Relaxed point defects in SrHfO3 (I4/mcm)

Each is one defect in a periodic cell, named by the atoms that it adds and removes. Nearby atoms may have rearranged, and its site needn't be the most stable one. Unless it was free, the lattice is the bulk crystal's, which may come from another functional.

One O vacancy (Hf12O35Sr12, charge +2), loosely relaxed in r2SCAN:
59
Lattice="2.8712 -8.6136 -4.1476 8.6136 -2.8712 4.1476 -2.8712 -8.6136 4.1476" pbc="T T T"
Sr 2.91 -11.451 -2.159
O 2.873 -8.653 -2.077
Sr 5.722 -8.669 -2.034
Sr 2.791 -5.828 -1.968
O 6.934 -7.413 -0.089
O 1.206 -1.679 -0.102
O 1.642 -15.916 0.047
Hf 3.041 -14.424 0.007
O 6.902 -13.212 0.018
O 3.932 -12.601 -0.03
Hf 5.72 -11.495 -0.002
O 1.758 -10.429 -0.003
O 7.428 -10.307 0.008
O 4.597 -9.764 0.004
Hf 2.866 -8.647 0.008
O 1.152 -7.449 0.02
O 4.048 -6.925 -0.017
O 1.706 -4.583 0.034
O 2.742 -14.191 2.024
O 0.148 -11.663 2.02
Sr 8.618 -11.402 2.014
Sr 5.753 -8.593 2.019
Sr 2.973 -5.738 2.015
O 5.757 -17.212 2.058
O 8.708 -14.498 2.128
Sr 5.809 -14.385 2.104
Sr 2.889 -11.477 2.103
O 5.72 -11.522 2.068
O 2.858 -8.625 2.071
O 8.608 -8.595 2.075
Sr -0.04 -8.548 2.122
O 5.755 -5.774 2.066
Sr 8.563 -5.772 2.095
O -0.178 -5.667 2.132
Sr 5.721 -2.882 2.125
O 2.847 -2.842 2.061
O 7.424 -18.41 4.145
Hf 5.746 -17.223 4.132
Hf 2.877 -14.336 4.126
O 4.63 -13.236 4.124
Hf 0.026 -11.495 4.133
Hf 5.702 -11.475 4.132
O 6.874 -9.765 4.107
O 1.127 -9.737 4.11
Hf 2.884 -8.656 4.132
O 4.59 -7.479 4.129
O 1.77 -6.861 4.142
O 7.474 -6.881 4.119
O 7.047 -15.577 4.152
Hf 8.545 -14.187 4.154
O 1.733 -12.633 4.24
O 7.503 -12.581 4.16
O 4.01 -10.35 4.193
Hf 8.581 -8.603 4.161
Hf 5.752 -5.767 4.15
O 6.908 -4.043 4.159
Sr 5.665 -8.691 6.121
O 5.761 -11.453 6.207
Hf 5.734 -11.478 8.285

One O vacancy (Hf12O35Sr12), loosely relaxed in r2SCAN:
59
Lattice="2.8712 -8.6136 -4.1476 8.6136 -2.8712 4.1476 -2.8712 -8.6136 4.1476" pbc="T T T"
Hf 2.865 -8.614 -4.134
Sr 2.87 -11.522 -2.08
O 1.715 -16.089 0.033
Hf 2.868 -14.367 0.006
O 1.152 -13.207 -0.013
O 6.889 -13.206 0
O 4.017 -12.64 -0.014
Hf 0.002 -11.479 -0.003
Hf 5.732 -11.484 -0.002
O 1.726 -10.328 -0.013
O 7.46 -10.333 -0.007
O 4.588 -9.754 -0.004
Hf 2.869 -8.609 -0.012
Hf 8.619 -8.615 0.004
O 1.155 -7.473 -0.03
O 6.894 -7.465 -0.003
O 4.012 -6.898 -0.018
Hf 5.741 -5.743 -0.001
O 1.715 -4.592 0.016
Hf 2.867 -2.865 0.003
O 1.137 -1.722 0.009
Sr 2.904 -17.232 2.082
O 5.765 -17.228 2.076
O 8.607 -14.366 2.072
Sr 0 -14.317 2.078
O 2.888 -14.342 2.076
Sr 5.745 -14.349 2.079
O 0.003 -11.475 2.074
Sr 2.864 -11.486 2.069
O 5.723 -11.496 2.073
Sr 8.578 -11.492 2.068
Sr -0.003 -8.609 2.074
O 2.856 -8.619 2.066
Sr 5.746 -8.608 2.067
O 8.599 -8.597 2.075
O -0.008 -5.787 2.075
Sr 2.87 -5.744 2.078
O 5.73 -5.747 2.073
Sr 8.615 -5.746 2.078
O 2.881 -2.878 2.074
Sr 5.732 -2.876 2.073
O 1.718 -12.633 4.148
O 6.883 -9.761 4.134
Hf 2.876 -8.614 4.146
Hf 8.611 -8.622 4.144
O 4.601 -7.472 4.141
Hf 5.74 -5.745 4.148
O 6.895 -4.015 4.148
O 7.471 -18.386 4.181
O 6.894 -15.505 4.153
O 4.593 -13.212 4.165
O 7.462 -12.633 4.15
Hf 5.736 -11.485 4.15
O 4.009 -10.348 4.151
O 1.149 -9.761 4.152
O 1.731 -6.889 4.156
O 7.464 -6.895 4.153
O 5.766 -11.473 6.232
Sr 5.739 -8.622 6.226

One O vacancy (Hf12O35Sr12, charge +1, atomic moments summing to 0.4 μB), relaxed in r2SCAN:
59
Lattice="2.8712 -8.6136 -4.1476 8.6136 -2.8712 4.1476 -2.8712 -8.6136 4.1476" pbc="T T T"
Sr 2.887 -11.466 -2.122
O 2.868 -8.638 -2.078
Sr 5.732 -8.644 -2.054
Sr 2.834 -5.782 -2.027
O 1.176 -1.705 -0.061
O 1.685 -15.998 0.038
Hf 2.959 -14.389 0.001
O 6.893 -13.211 -0.003
O 3.976 -12.613 -0.03
Hf 5.731 -11.49 -0.003
O 1.743 -10.379 -0.001
O 7.449 -10.324 0.013
O 4.6 -9.758 0.01
Hf 2.87 -8.629 0.001
O 1.148 -7.463 0.004
O 6.908 -7.443 -0.047
O 4.031 -6.902 -0.019
O 1.718 -4.591 0.021
O 0.081 -11.579 2.049
Sr 8.617 -11.447 2.043
Sr 5.748 -8.602 2.042
Sr 2.922 -5.745 2.038
O 5.744 -17.219 2.063
Sr 5.776 -14.365 2.089
O 8.651 -14.415 2.094
O 2.821 -14.257 2.05
Sr 2.876 -11.486 2.081
O 5.725 -11.522 2.07
Sr -0.018 -8.577 2.095
O 2.865 -8.608 2.071
O 8.622 -8.602 2.071
O 5.747 -5.769 2.069
Sr 8.591 -5.763 2.086
O -0.086 -5.727 2.095
Sr 5.732 -2.874 2.101
O 2.862 -2.842 2.067
O 7.45 -18.389 4.14
Hf 5.745 -17.226 4.137
O 6.964 -15.535 4.149
Hf 2.875 -14.344 4.137
Hf 8.58 -14.269 4.149
Hf 0.015 -11.489 4.141
Hf 5.722 -11.481 4.138
O 6.884 -9.766 4.109
O 1.132 -9.742 4.122
Hf 2.876 -8.636 4.138
Hf 8.601 -8.612 4.15
O 4.591 -7.474 4.141
O 1.736 -6.866 4.149
O 7.469 -6.889 4.137
Hf 5.745 -5.755 4.145
O 6.898 -4.031 4.143
O 4.62 -13.228 4.15
O 1.734 -12.628 4.204
O 7.492 -12.619 4.157
O 4.013 -10.345 4.169
O 5.768 -11.458 6.211
Sr 5.706 -8.658 6.159
Hf 5.74 -11.482 8.288

N in place of one O atom (Hf12NO35Sr12, charge +1, atomic moments summing to 1.4 μB), loosely relaxed in r2SCAN:
60
Lattice="2.8712 -8.6136 -4.1476 8.6136 -2.8712 4.1476 -2.8712 -8.6136 4.1476" pbc="T T T"
Sr 2.848 -11.506 -2.073
O 2.689 -8.441 -2.067
Sr 2.791 -5.822 -1.961
O 4.54 -9.815 -0.229
O 1.713 -16.049 0.015
Hf 2.999 -14.461 -0.018
O 4.01 -12.666 0.01
Hf 5.731 -11.489 0.003
Hf 11.479 -11.48 0.004
O 1.693 -10.353 -0.002
O 7.423 -10.295 -0.016
Hf 2.861 -8.633 0.007
O 4.049 -6.937 0.012
O 1.686 -4.568 0.007
Hf 2.867 -2.868 0.007
O 6.926 -13.168 0.229
N 1.225 -13.124 0.188
O 1.182 -7.425 0.225
O 6.925 -7.426 0.194
O 1.184 -1.679 0.199
Sr 8.636 -11.41 2.017
Sr 2.941 -5.709 2.018
Sr 2.895 -17.231 2.085
O 5.599 -17.035 2.071
O 8.761 -14.564 2.099
O 3.035 -14.524 2.054
Sr 5.716 -14.385 2.089
Sr 2.914 -11.441 2.083
O -0.161 -11.313 2.058
O 5.545 -11.299 2.07
O 3.041 -8.83 2.071
O 8.772 -8.776 2.081
Sr -0.034 -8.636 2.099
Sr 5.714 -8.636 2.066
O -0.216 -5.578 2.1
O 5.591 -5.57 2.075
O 3.032 -3.051 2.073
Sr 5.7 -2.909 2.106
O 1.671 -12.686 3.923
O 7.433 -12.563 3.903
O 1.774 -6.931 3.885
O 7.447 -18.382 3.957
O 7.438 -6.908 3.968
Hf 5.742 -17.216 4.145
Hf 2.878 -14.356 4.146
Hf 8.502 -14.221 4.132
O 4.576 -13.184 4.135
Hf 5.714 -11.463 4.143
O 6.885 -9.759 4.134
Hf 2.888 -8.639 4.141
O 4.584 -7.454 4.116
O 6.908 -15.497 4.172
O 1.168 -9.78 4.161
Hf 8.592 -8.612 4.156
Hf 5.737 -5.747 4.151
O 6.913 -4.039 4.154
O 4.044 -10.308 4.4
Sr 5.708 -8.632 6.12
Sr 5.734 -14.32 6.24
O 5.913 -11.637 6.222

N in place of one O atom (Hf12NO35Sr12, charge +3, atomic moments summing to 1.5 μB), loosely relaxed in r2SCAN:
60
Lattice="2.8712 -8.6136 -4.1476 8.6136 -2.8712 4.1476 -2.8712 -8.6136 4.1476" pbc="T T T"
Sr 2.827 -11.503 -1.982
N 2.662 -8.493 -1.982
O 1.847 -7.753 -1.326
O 1.244 -13.119 -0.203
O 6.967 -13.12 -0.178
O 6.968 -7.402 -0.14
O 1.153 -1.658 -0.146
Hf 2.877 -14.395 0.014
O 4.041 -12.691 -0.044
Hf 0.001 -11.451 0.007
Hf 5.718 -11.514 -0.009
O 7.404 -10.289 0.016
O 1.698 -10.195 0.008
Hf 8.638 -8.631 0.042
Hf 5.72 -5.759 0.039
O 1.729 -4.66 0.031
Hf 2.843 -2.883 0.042
O 1.666 -16.085 0.09
O 4.007 -6.956 0.078
O 4.583 -9.799 0.348
Hf 3.023 -8.696 0.345
Sr 3.024 -17.208 2.044
Sr 0.066 -14.156 2.001
Sr 8.334 -11.63 1.961
O 0.199 -6.038 2.049
O 5.88 -17.369 2.099
O 2.702 -14.229 2.097
O 8.475 -14.211 2.082
O 5.837 -11.721 2.056
O 0.137 -11.575 2.101
Sr 5.907 -8.568 2.146
O 8.542 -8.46 2.121
O 5.944 -5.899 2.105
Sr 2.842 -5.706 2.139
O 2.638 -2.682 2.101
Sr 5.725 -14.375 2.171
Sr 2.846 -11.636 2.151
Sr -0.075 -8.704 2.222
O 2.501 -8.316 2.15
O 4.105 -10.23 3.88
Hf 5.726 -11.48 4.089
O 7.103 -9.908 4.052
O 4.568 -7.424 4.13
Hf 5.715 -5.724 4.143
O 6.978 -15.56 4.165
O 4.503 -13.135 4.151
O 1.211 -9.842 4.213
Hf 2.881 -8.607 4.211
Hf 8.547 -8.478 4.193
O 6.924 -4.028 4.195
O 7.477 -18.38 4.272
O 1.643 -12.7 4.376
O 7.376 -12.709 4.357
O 1.663 -6.951 4.449
O 7.412 -6.946 4.418
Sr 5.739 -14.346 6.108
Sr 2.843 -11.457 6.216
O 5.58 -11.291 6.165
Sr 5.672 -8.56 6.25
Hf 5.698 -11.462 8.105

N in place of one O atom (Hf12NO35Sr12, atomic moments summing to 0.7 μB), loosely relaxed in r2SCAN:
60
Lattice="2.8712 -8.6136 -4.1476 8.6136 -2.8712 4.1476 -2.8712 -8.6136 4.1476" pbc="T T T"
N 2.746 -8.462 -2.074
Sr 2.864 -11.48 -1.981
Sr 2.873 -5.744 -2.027
O 4.505 -9.83 -0.311
O 1.7 -16.053 -0.16
Hf 2.865 -14.366 -0.009
Hf -0.004 -11.484 0.008
Hf 5.739 -11.478 0.006
O 7.431 -10.308 -0.034
Hf 8.605 -8.617 0.003
Hf 5.723 -5.754 0.002
Hf 0.002 -5.734 0.001
O 1.696 -4.574 -0.025
Hf 2.851 -2.877 0.001
O 4.056 -12.675 0.082
O 1.684 -10.319 0.122
Hf 2.873 -8.617 0.072
O 4.039 -6.916 0.109
O 1.174 -13.181 0.215
O 1.191 -7.436 0.194
O 6.936 -13.151 0.261
O 6.948 -7.401 0.269
O 1.204 -1.648 0.315
Sr 2.864 -17.219 1.998
Sr 8.615 -11.482 2.016
O 5.55 -17.048 2.091
O 2.95 -14.616 2.071
O 8.851 -14.504 2.08
Sr 5.694 -14.403 2.077
Sr 2.918 -11.456 2.098
O -0.244 -11.303 2.082
O 5.579 -11.214 2.064
O 3.091 -8.813 2.131
O 8.773 -8.815 2.074
Sr -0.027 -8.674 2.053
Sr 5.738 -8.6 2.147
Sr 2.884 -5.706 2.074
O -0.122 -5.501 2.069
O 5.563 -5.54 2.076
O 3.034 -3.096 2.078
Sr 5.689 -2.904 2.081
O 1.659 -12.683 3.908
O 7.42 -12.68 3.875
O 7.401 -6.952 3.875
O 1.689 -6.93 3.949
O 7.435 -18.421 3.951
O 6.915 -15.536 4.125
O 4.537 -13.168 4.053
Hf 5.743 -11.484 4.131
O 1.183 -9.81 4.149
O 6.904 -4.038 4.086
O 6.924 -9.791 4.218
Hf 2.876 -8.618 4.174
O 4.564 -7.422 4.186
Hf 5.752 -5.73 4.152
O 4.067 -10.298 4.412
Sr 5.728 -14.359 6.15
O 5.922 -11.764 6.168
Sr 5.791 -8.564 6.228
Hf 5.741 -11.494 8.222

N in place of one O atom (Hf12NO35Sr12, charge +2, atomic moments summing to 0.7 μB), loosely relaxed in r2SCAN:
60
Lattice="2.8712 -8.6136 -4.1476 8.6136 -2.8712 4.1476 -2.8712 -8.6136 4.1476" pbc="T T T"
Sr 2.83 -11.448 -1.956
N 2.745 -8.599 -1.97
O 1.842 -7.785 -1.291
O 1.203 -13.152 -0.19
O 6.938 -7.407 -0.156
O 6.933 -13.154 -0.135
O 1.136 -1.671 -0.094
Hf 2.86 -14.387 0.019
O 4.02 -12.677 -0.042
Hf -0.004 -11.461 0.017
Hf 5.714 -11.51 0.004
O 7.407 -10.292 0.026
Hf 8.619 -8.608 0.028
Hf 5.722 -5.747 0.041
Hf 2.835 -2.897 0.044
O 1.671 -16.081 0.115
O 1.711 -10.281 0.117
O 4.04 -6.937 0.131
O 1.74 -4.687 0.054
Hf 2.993 -8.683 0.239
O 4.602 -9.784 0.268
Sr 0.046 -14.237 2.026
Sr 8.375 -11.594 1.968
O 0.16 -6.039 2.048
O 5.839 -17.369 2.085
Sr 2.959 -17.243 2.068
Sr 5.719 -14.35 2.15
O 2.71 -14.207 2.101
O 8.526 -14.185 2.087
O 5.819 -11.698 2.065
O 0.052 -11.613 2.109
Sr 2.829 -11.605 2.143
Sr 5.863 -8.56 2.109
O 8.522 -8.398 2.11
O 2.514 -8.327 2.128
O 5.936 -5.899 2.109
Sr 2.831 -5.733 2.15
O 2.682 -2.718 2.103
Sr -0.081 -8.691 2.227
O 4.087 -10.239 3.916
O 7.081 -9.873 4.025
O 6.934 -15.528 4.115
Hf 5.733 -11.47 4.114
O 4.567 -7.429 4.142
Hf 5.712 -5.717 4.147
O 6.884 -4.009 4.12
O 7.456 -18.352 4.241
O 4.531 -13.139 4.179
O 1.182 -9.834 4.188
Hf 2.855 -8.598 4.182
Hf 8.538 -8.464 4.183
O 7.407 -12.677 4.335
O 1.668 -12.667 4.354
O 1.669 -6.923 4.418
O 7.435 -6.908 4.415
Sr 5.736 -14.332 6.137
Sr 2.861 -11.431 6.213
O 5.635 -11.276 6.184
Sr 5.656 -8.588 6.249
Hf 5.683 -11.455 8.194

N in place of one O atom (Hf26NO77Sr26, charge -1), relaxed in r2SCAN:
130
Lattice="11.4848 5.7424 0 8.6136 -8.6136 -4.1476 -2.8712 -2.8712 -12.4427" pbc="T T T"
Sr 5.716 -8.68 -14.514
O 8.736 -8.672 -14.522
Sr 14.404 -5.752 -14.527
O 5.569 -5.707 -14.521
Sr 8.644 -5.741 -14.518
O 11.331 -5.724 -14.518
Sr 11.455 -2.875 -14.512
O 14.505 -2.912 -14.522
O 7.459 -6.894 -12.566
O 1.149 -4.034 -12.565
O 13.195 -1.158 -12.552
O 1.72 -1.15 -12.558
O 6.894 -9.756 -12.462
O 13.193 -6.905 -12.542
Hf 5.739 -5.75 -12.452
O 6.894 -4.03 -12.543
O 12.63 -4.026 -12.519
O 7.45 -1.166 -12.538
Hf 5.735 -0.003 -12.45
Hf 11.473 -0.004 -12.456
Hf 8.601 -8.62 -12.442
O 4.585 -7.462 -12.37
O 10.327 -7.466 -12.383
Hf 11.482 -5.747 -12.449
Hf 2.858 -2.876 -12.443
Hf 8.612 -2.874 -12.44
Hf 14.353 -2.879 -12.442
O 9.766 1.132 -12.422
Hf 8.6 2.866 -12.406
O 4.022 -4.588 -12.332
O 9.761 -4.599 -12.345
O 15.5 -4.577 -12.276
O 4.575 -1.721 -12.314
O 10.331 -1.73 -12.336
Sr 5.758 -8.646 -10.378
O 8.465 -8.576 -10.376
O 5.901 -5.757 -10.379
O 11.629 -5.77 -10.376
Sr 14.336 -5.77 -10.382
Sr 2.831 -5.744 -10.366
Sr 8.577 -5.749 -10.369
Sr -0.049 -2.876 -10.375
O 2.675 -2.878 -10.375
Sr 5.776 -2.874 -10.376
O 8.452 -2.903 -10.37
Sr 11.513 -2.87 -10.366
O 14.196 -2.825 -10.369
Sr 2.828 -0.016 -10.382
O 5.914 0.028 -10.371
O 11.618 0.021 -10.373
Sr 8.585 0.055 -10.377
N 8.481 2.866 -10.373
O 9.771 -6.892 -8.394
O 4.58 -4.029 -8.436
O 10.328 -4.027 -8.404
O 16.06 -4.032 -8.375
O 4.018 -1.164 -8.427
O 9.759 -1.154 -8.403
O 15.506 -1.157 -8.38
Hf 8.609 -8.614 -8.292
Hf 5.736 -5.742 -8.303
Hf 11.484 -5.744 -8.304
Hf 2.86 -2.878 -8.307
Hf 8.611 -2.871 -8.3
Hf 14.347 -2.872 -8.3
Hf 5.739 -0.005 -8.297
Hf 11.477 0.001 -8.289
O 10.342 1.709 -8.317
Hf 8.599 2.866 -8.342
O 6.892 -7.453 -8.203
O 1.72 -4.603 -8.193
O 7.454 -4.59 -8.199
O 13.206 -4.596 -8.241
O 1.154 -1.716 -8.176
O 6.886 -1.727 -8.207
O 12.627 -1.726 -8.202
O 7.432 1.146 -8.119
O 8.789 -8.616 -6.27
Sr 8.658 -5.768 -6.233
O 5.557 -5.708 -6.234
O 11.348 -5.688 -6.233
Sr 14.377 -5.75 -6.241
O 3.062 -2.886 -6.234
Sr 5.708 -2.878 -6.226
O 8.771 -2.882 -6.225
Sr 11.452 -2.876 -6.214
O 14.479 -2.888 -6.223
Sr 17.204 -2.866 -6.232
Sr 2.885 -0.005 -6.243
O 5.528 -0.035 -6.222
Sr 8.658 0.023 -6.215
O 11.328 -0.043 -6.214
Sr 14.381 -0.003 -6.215
O 8.773 2.861 -6.179
Sr 11.412 2.885 -6.224
O 7.439 -6.896 -4.326
O 1.707 -1.17 -4.288
O 7.449 -1.161 -4.27
O 6.886 1.698 -4.26
O 12.631 1.71 -4.274
Hf 11.477 -5.753 -4.158
Hf 5.741 -5.749 -4.158
O 6.885 -4.023 -4.233
O 12.632 -4.027 -4.209
Hf 2.864 -2.883 -4.16
O 13.2 -1.16 -4.239
Hf 5.73 -0.014 -4.15
Hf 8.603 2.863 -4.154
O 10.343 -7.46 -4.145
Hf 8.607 -2.878 -4.148
Hf 14.354 -2.877 -4.148
O 16.07 -1.725 -4.08
Hf 11.483 -0.004 -4.143
O 4.015 -4.599 -4.049
O 9.76 -4.594 -4.042
O 15.501 -4.596 -4.046
O 4.576 -1.725 -4.029
O 10.324 -1.723 -4.044
O 9.77 1.148 -4.031
O 4.02 1.151 -4.034
O 10.311 4.034 -4.043
O 2.701 -2.897 -2.09
Sr 5.771 -2.876 -2.071
Sr 2.802 -0.022 -2.083
O 5.918 -0.006 -2.074
Sr 8.571 -0.003 -2.072
O 11.654 -0.01 -2.071
O 8.415 2.82 -2.07
Sr 11.497 2.896 -2.068
O 9.758 4.564 -0.182

Rb in place of one Sr atom (Hf12O36RbSr11, charge -1), loosely relaxed in r2SCAN:
60
Lattice="2.8712 -8.6136 -4.1476 8.6136 -2.8712 4.1476 -2.8712 -8.6136 4.1476" pbc="T T T"
Sr 2.869 -11.48 -2.082
O 2.877 -8.758 -2.077
Sr 5.76 -8.64 -2.07
Rb 2.873 -5.742 -2.072
O 1.235 -13.13 -0.216
O 6.896 -13.209 -0.07
O 4.046 -12.657 -0.125
O 1.164 -7.465 -0.066
O 6.906 -7.459 -0.077
O 1.157 -1.723 -0.054
Hf 2.87 -14.362 -0.012
Hf 0.009 -11.488 -0.006
Hf 5.747 -11.492 -0.01
O 1.728 -10.342 0.032
O 4.586 -9.792 0.034
Hf 2.873 -8.623 -0.003
Hf 0 -5.756 -0.001
O 1.726 -16.088 0.067
O 7.452 -10.329 0.073
O 4.112 -6.983 0.128
O 1.636 -4.517 0.203
Sr 5.754 -8.577 2.025
O 5.702 -17.25 2.063
O 2.991 -14.26 2.061
Sr 5.731 -14.348 2.064
O 8.557 -14.243 2.056
O 5.696 -11.574 2.065
Sr 2.879 -11.502 2.06
Sr 8.624 -11.518 2.065
O 0.015 -11.422 2.068
Sr 0.006 -8.626 2.062
O 2.826 -8.637 2.078
O 8.521 -8.512 2.072
O -0.023 -5.948 2.062
Sr 2.874 -5.762 2.082
O 5.822 -5.786 2.074
Sr 8.614 -5.76 2.088
Sr 5.758 -2.844 2.111
O 2.929 -2.75 2.073
O 7.379 -18.472 4.015
Hf 5.754 -17.226 4.147
O 6.901 -15.51 4.106
Hf 2.885 -14.354 4.136
O 7.48 -12.623 4.134
Hf 0.002 -11.489 4.142
Hf 5.753 -11.498 4.14
O 4.011 -10.356 4.146
O 1.137 -9.755 4.138
O 6.87 -9.766 4.083
Hf -2.861 -8.617 4.145
Hf 2.861 -8.622 4.145
O 4.588 -7.474 4.149
O 1.734 -6.892 4.141
Hf 5.742 -5.745 4.143
O 6.909 -4.046 4.11
O 4.62 -13.223 4.21
O 1.723 -12.643 4.188
O 7.429 -6.926 4.246
O 5.81 -11.463 6.208
Sr 5.753 -8.646 6.191

Rb in place of one Sr atom (Hf12O36RbSr11, charge +1), loosely relaxed in r2SCAN:
60
Lattice="2.8712 -8.6136 -4.1476 8.6136 -2.8712 4.1476 -2.8712 -8.6136 4.1476" pbc="T T T"
Sr 2.884 -11.46 -2.189
O 2.823 -8.699 -2.077
Sr 5.71 -8.71 -2.091
Rb 2.724 -5.817 -1.995
O 4.143 -12.763 -0.389
O 6.944 -7.339 -0.278
Hf 2.982 -14.436 -0.186
O 1.713 -16.039 0.042
Hf 5.728 -11.508 -0.032
O 1.737 -10.434 -0.005
O 4.522 -9.848 0.015
Hf 2.847 -8.633 -0.017
O 1.122 -7.464 0.032
O 1.185 -1.679 0.047
O 6.97 -13.178 0.097
O 7.381 -10.249 0.063
O 4.146 -7.028 0.147
Hf 5.727 -5.705 0.085
O 1.607 -4.51 0.256
O 1.909 -13.266 1.13
O 5.738 -17.2 2.027
O 2.852 -14.138 1.967
O 5.545 -11.582 2.043
Sr 8.63 -11.384 1.979
Sr 5.742 -8.591 1.971
O 8.498 -8.54 2.034
O -0.375 -5.771 2.037
O 8.76 -14.635 2.121
Sr 5.756 -14.375 2.106
O -0.164 -11.308 2.055
Sr 2.954 -11.325 2.093
Sr -0.053 -8.658 2.074
O 2.815 -8.7 2.062
Sr 2.977 -5.724 2.093
O 5.761 -5.724 2.077
Sr 8.615 -5.723 2.13
O 3.061 -2.759 2.059
Sr 5.724 -2.819 2.146
O 7.322 -18.506 3.926
O 7.483 -12.627 3.907
O 6.863 -9.799 4.002
O 4.564 -7.453 4.049
Hf 5.737 -17.197 4.104
O 7.004 -15.562 4.125
O 1.702 -12.652 4.125
Hf 0.003 -11.495 4.138
Hf 5.711 -11.497 4.109
O 1.146 -9.759 4.106
Hf -2.858 -8.602 4.141
Hf 2.854 -8.637 4.123
Hf 8.572 -8.614 4.109
O 1.749 -6.896 4.121
O 7.455 -6.903 4.063
Hf 8.543 -14.22 4.16
O 4.605 -13.229 4.181
O 4.051 -10.321 4.25
Hf 5.769 -5.776 4.191
O 6.93 -4.075 4.152
Sr 5.62 -8.72 6.047
O 5.908 -11.568 6.182

V in place of one Hf atom (Hf11O36Sr12V, charge +1), loosely relaxed in r2SCAN:
60
Lattice="2.8712 -8.6136 -4.1476 8.6136 -2.8712 4.1476 -2.8712 -8.6136 4.1476" pbc="T T T"
O 2.903 -8.66 -2.188
Sr 2.88 -11.425 -2.121
Sr 5.672 -8.618 -2.107
Sr 2.86 -5.793 -2.103
O 1.133 -1.533 -0.053
O 1.541 -16.085 0.005
Hf 2.864 -14.342 0.001
O 1.14 -13.215 0.014
O 6.933 -13.169 -0.014
O 4.028 -12.664 -0.005
Hf 0.004 -11.481 0.004
Hf 5.737 -11.474 -0.005
O 7.474 -10.358 0.005
O 1.733 -10.334 -0.026
O 4.596 -9.749 0.012
Hf 2.871 -8.616 0.004
Hf 8.582 -8.623 0.005
O 1.164 -7.458 -0.048
O 6.901 -7.48 -0.011
O 4.017 -6.891 -0.024
Hf 5.742 -5.743 0.003
O 1.677 -4.529 0.024
Sr 8.659 -11.487 2.048
O 5.802 -17.288 2.082
O 2.861 -14.366 2.074
Sr 5.748 -14.364 2.071
O 8.629 -14.285 2.07
O -0.008 -11.467 2.084
Sr 2.867 -11.484 2.066
O 5.728 -11.492 2.093
Sr -0.039 -8.609 2.102
O 2.886 -8.605 2.059
Sr 5.743 -8.613 2.08
O 8.613 -8.629 2.069
O -0.013 -5.809 2.082
Sr 2.857 -5.738 2.078
O 5.752 -5.732 2.08
O 2.812 -2.814 2.069
O 6.934 -15.57 4.124
Hf 0.029 -11.479 4.146
Hf 5.741 -11.484 4.138
O 4.017 -10.351 4.145
O 1.138 -9.745 4.147
Hf 8.605 -8.617 4.148
O 7.474 -6.879 4.141
O 7.076 -4.009 4.146
O 7.478 -18.562 4.209
O 4.597 -13.207 4.181
O 1.712 -12.618 4.161
O 7.449 -12.637 4.205
O 6.876 -9.766 4.186
Hf 2.872 -8.627 4.154
O 4.585 -7.437 4.162
O 1.68 -6.93 4.17
Hf 5.745 -5.762 4.15
Sr 5.75 -14.32 6.247
Sr 2.929 -11.484 6.253
Sr 5.732 -8.673 6.279
O 5.709 -11.439 6.352
V 5.739 -11.489 8.288

V in place of one Hf atom (Hf11O36Sr12V, charge -1, atomic moments summing to 1.8 μB), loosely relaxed in r2SCAN:
60
Lattice="2.8712 -8.6136 -4.1476 8.6136 -2.8712 4.1476 -2.8712 -8.6136 4.1476" pbc="T T T"
V 2.87 -8.614 -4.145
Sr 2.866 -11.379 -2.131
Sr 5.63 -8.623 -2.123
Sr 2.86 -5.829 -2.134
O 2.883 -8.635 -2.047
O 1.638 -16.036 0.002
Hf 2.853 -14.356 -0.003
O 1.13 -13.218 0.022
O 6.903 -13.202 0.011
O 4.01 -12.634 -0.012
Hf 0 -11.485 0.007
Hf 5.734 -11.481 0.002
O 7.473 -10.361 0.009
O 1.729 -10.348 0.013
O 4.608 -9.753 0.022
Hf 2.869 -8.617 -0.01
Hf 8.604 -8.624 0.006
O 1.142 -7.472 0.026
O 6.873 -7.487 -0.002
O 4.005 -6.873 0.001
Hf 5.742 -5.743 0.002
O 1.715 -4.576 0.001
O 1.191 -1.642 -0.018
Sr 8.702 -11.474 2.021
O 5.763 -17.241 2.078
O 2.885 -14.359 2.076
Sr 5.742 -14.364 2.078
O 8.63 -14.349 2.079
O -0.007 -11.462 2.074
Sr 2.872 -11.48 2.077
O 5.71 -11.491 2.072
Sr -0.09 -8.625 2.131
O 2.904 -8.606 2.08
Sr 5.74 -8.619 2.077
O 8.617 -8.638 2.078
O -0.016 -5.746 2.073
Sr 2.867 -5.736 2.073
O 5.724 -5.742 2.075
O 2.847 -2.86 2.074
O 6.897 -15.524 4.148
O 4.606 -13.226 4.149
O 7.471 -12.627 4.128
Hf 0.008 -11.476 4.146
O 4.004 -10.346 4.13
O 6.882 -9.751 4.142
O 1.139 -9.739 4.142
Hf 2.877 -8.619 4.149
Hf 8.611 -8.615 4.144
O 1.709 -6.897 4.142
O 7.482 -6.881 4.13
O 6.973 -4.063 4.149
O 7.42 -18.459 4.169
O 1.738 -12.614 4.154
Hf 5.743 -11.483 4.162
O 4.601 -7.466 4.168
Hf 5.759 -5.744 4.153
O 5.727 -11.466 6.2
Sr 5.75 -14.27 6.286
Sr 2.982 -11.477 6.274
Sr 5.746 -8.72 6.284
